Relaxed surfaces of HfTa3N6 (P21/m)

Miller indices refer to the conventional cell with roughly a = 8.6 Å, b = 3.1 Å, c = 8.7 Å, beta = 108.0°. A slab's termination, or an adsorbate's site, needn't be the most stable one. Unless it was free, the lattice is the bulk crystal's, which may come from another functional.

A (30-1) slab (8 Hf, 48 N and 24 Ta atoms), relaxed in r2SCAN:
80
Lattice="3.0755 0 0 0 24.8564 0 0 0 26.0085" pbc="T T F"
N 0.766 3.686 7.697
N 2.304 6.585 7.668
N 2.304 12.368 7.741
N 2.304 0.846 7.935
N 2.304 16.761 7.867
N 0.766 9.546 8.166
Ta 0.766 11.505 8.426
Ta 0.766 5.601 8.479
Ta 2.304 2.804 8.612
N 0.766 22.829 8.594
Hf 0.766 15.691 8.662
Ta 2.304 8.326 8.799
N 0.766 20.03 8.856
Ta 0.766 0.07 8.954
Ta 2.304 21.563 8.973
Hf 2.304 18.421 9.104
N 2.304 4.668 9.751
N 0.766 7.273 9.754
N 0.766 1.938 9.945
N 2.304 14.641 10.017
N 0.766 17.15 10.123
N 0.766 11.872 10.403
N 2.304 24.511 10.472
N 2.304 9.188 10.721
N 2.304 21.662 10.904
Ta 0.766 13.863 11.204
N 2.304 18.951 11.26
Ta 2.304 16.877 11.642
Ta 0.766 20.21 11.58
Hf 0.766 23.348 11.606
Hf 2.304 1.649 11.684
Ta 2.304 4.809 11.743
Ta 0.766 8.121 11.692
Ta 2.304 11.036 11.708
N 0.766 3.368 12.047
N 0.766 6.128 12.05
N 0.766 15.594 12.377
N 2.304 13.063 12.454
N 0.766 0.334 12.749
N 0.766 10.15 12.774
N 2.304 22.939 13.229
N 2.304 7.899 13.254
N 0.766 20.026 13.549
N 2.304 17.495 13.626
N 2.304 2.105 13.953
N 2.304 4.865 13.956
Ta 2.304 0.112 14.311
Ta 0.766 3.423 14.26
Hf 0.766 6.584 14.319
Ta 0.766 22.053 14.295
Hf 2.304 9.742 14.397
Ta 2.304 12.879 14.423
Ta 0.766 16.213 14.361
N 0.766 14.138 14.743
Ta 2.304 19.226 14.799
N 0.766 11.428 15.099
N 0.766 23.901 15.282
N 0.766 8.578 15.531
N 2.304 21.218 15.6
N 2.304 15.939 15.88
N 0.766 18.449 15.986
N 2.304 6.295 16.058
N 2.304 0.96 16.249
N 0.766 3.565 16.252
Hf 0.766 14.669 16.899
Ta 2.304 8.163 17.049
Ta 0.766 11.526 17.03
N 2.304 13.059 17.147
Ta 0.766 24.763 17.204
Hf 2.304 17.398 17.341
Ta 0.766 5.429 17.391
N 2.304 10.26 17.409
Ta 2.304 2.631 17.524
Ta 2.304 21.584 17.577
N 2.304 23.543 17.837
N 0.766 7.386 18.068
N 0.766 16.328 18.136
N 0.766 1.648 18.335
N 2.304 4.547 18.306
N 0.766 20.721 18.262

A (20-1) slab (6 Hf, 36 N and 18 Ta atoms), relaxed in r2SCAN:
60
Lattice="3.0755 0 0 0 16.867 0 0 0 26.8201" pbc="T T F"
N 0.769 3.351 7.828
N 2.307 9.102 7.841
Hf 2.307 1.702 8.001
N 0.769 6.167 7.974
N 0.769 11.914 8.087
Ta 2.307 4.876 8.16
N 0.769 0.329 8.5
N 2.307 14.699 8.509
Ta 0.769 8.189 8.716
Ta 2.307 10.923 8.868
Ta 0.769 13.685 9.156
Ta 2.307 16.406 9.886
N 2.307 1.899 10.018
N 0.769 9.824 10.026
N 2.307 4.662 10.078
N 2.307 7.509 10.145
N 2.307 12.518 10.298
Ta 0.769 3.146 10.486
N 0.769 15.214 10.647
Hf 0.769 6.209 11.064
Hf 2.307 9.244 11.712
N 2.307 16.847 11.983
N 0.769 2.615 12.345
Ta 2.307 12.339 12.264
N 0.769 10.863 12.353
N 0.769 7.795 12.537
N 2.307 5.539 12.588
Ta 0.769 15.619 12.737
N 0.769 13.604 12.75
Ta 2.307 1.563 13.385
Ta 0.769 4.469 13.436
Ta 2.307 7.28 14.083
N 2.307 9.295 14.07
N 0.769 0.493 14.232
N 2.307 15.104 14.283
N 2.307 3.417 14.475
N 2.307 12.036 14.467
Ta 0.769 10.56 14.557
N 0.769 6.052 14.837
Hf 0.769 13.655 15.109
Hf 2.307 16.69 15.756
N 2.307 7.685 16.173
Ta 2.307 2.886 16.334
N 0.769 10.381 16.522
N 0.769 1.37 16.743
N 0.769 15.39 16.676
N 0.769 4.133 16.802
N 2.307 13.075 16.794
Ta 0.769 6.493 16.934
Ta 2.307 9.214 17.664
Ta 0.769 11.976 17.952
Ta 2.307 14.71 18.104
N 2.307 5.703 18.32
N 0.769 8.2 18.311
Ta 0.769 1.156 18.661
N 2.307 10.985 18.733
Hf 0.769 4.33 18.819
N 2.307 16.732 18.847
N 2.307 2.681 18.992
N 0.769 13.797 18.979

A (10-1) slab (4 Hf, 24 N and 12 Ta atoms), relaxed in r2SCAN with the first 16 atoms held:
40
Lattice="3.0755 0 0 0 10.1418 0 0 0 29.1958" pbc="T T F"
N 0.769 7.732 11.941
N 2.307 2.698 12.42
Ta 0.769 1.385 12.924
Hf 2.307 6.462 13.166
N 0.769 4.795 13.301
N 2.307 10.117 13.329
Ta 2.307 3.747 14.489
N 0.769 7.732 14.475
N 0.769 2.308 14.721
Ta 2.307 9.076 15.067
N 2.307 5.565 15.353
N 0.769 10.081 15.983
Ta 0.769 6.57 16.269
N 2.307 3.196 16.616
Ta 0.769 1.758 16.847
N 2.307 7.914 16.861
N 0.769 2.773 7.536
Ta 2.307 3.864 8.202
N 2.307 0.299 8.465
N 0.769 5.261 8.63
Ta 0.769 1.265 8.97
N 2.307 7.909 9.66
N 2.307 2.915 9.86
Ta 0.769 6.669 9.98
N 0.769 0.345 11.009
N 2.307 5.53 11.112
Hf 0.769 3.918 11.247
Ta 2.307 9.119 11.245
Hf 0.769 9.068 17.986
N 2.307 0.627 18.056
N 0.769 5.633 18.107
Ta 2.307 4.17 18.416
N 0.769 2.877 19.079
N 2.307 8.067 19.421
Hf 2.307 1.552 19.838
Ta 0.769 6.404 20.102
N 2.307 5.256 20.401
N 0.769 0.256 20.768
Ta 2.307 8.906 21.138
N 0.769 7.741 21.705

A (10-2) slab (6 Hf, 36 N and 18 Ta atoms), relaxed in r2SCAN:
60
Lattice="3.0755 0 0 0 16.6046 0 0 0 26.4767" pbc="T T F"
N 2.307 2.331 7.403
N 2.307 5.093 7.398
Ta 0.769 3.835 7.625
N 2.307 15.904 7.742
Hf 0.769 0.84 7.788
N 2.307 13.192 7.768
N 0.769 10.487 7.899
N 2.307 7.706 8.115
Ta 0.769 14.451 8.118
Ta 2.307 11.463 8.809
Ta 0.769 8.777 8.875
Ta 2.307 6.06 9.198
N 0.769 4.124 9.509
N 0.769 0.999 9.797
N 0.769 14.763 10.023
N 0.769 6.912 10.15
N 2.307 9.681 10.086
N 0.769 12.051 10.137
Hf 2.307 2.627 10.562
Ta 2.307 16.109 10.554
Ta 0.769 13.264 11.732
Hf 0.769 10.28 11.792
N 2.307 0.905 11.969
N 0.769 3.176 12.042
N 2.307 14.699 12.132
N 2.307 5.844 12.262
Ta 0.769 7.21 12.325
N 2.307 8.641 12.397
N 2.307 11.843 12.37
Ta 2.307 4.17 13.189
Ta 0.769 1.238 13.288
N 0.769 10.17 14.107
N 0.769 13.371 14.08
Ta 2.307 14.803 14.152
N 0.769 16.168 14.214
N 0.769 7.313 14.345
N 2.307 2.232 14.435
N 0.769 4.502 14.508
Ta 2.307 8.749 14.745
Hf 2.307 11.733 14.685
Hf 0.769 2.781 15.915
Ta 0.769 5.904 15.922
N 2.307 9.961 16.339
N 2.307 15.101 16.327
N 0.769 12.331 16.391
N 2.307 7.249 16.453
N 2.307 4.409 16.679
N 2.307 1.283 16.968
Ta 0.769 15.952 17.278
Ta 2.307 13.235 17.602
Ta 0.769 10.55 17.667
Ta 2.307 7.562 18.359
N 0.769 14.306 18.362
N 2.307 11.526 18.578
Hf 2.307 4.568 18.689
N 0.769 6.108 18.735
N 0.769 8.821 18.708
Ta 2.307 1.573 18.852
N 0.769 0.315 19.079
N 0.769 3.077 19.074
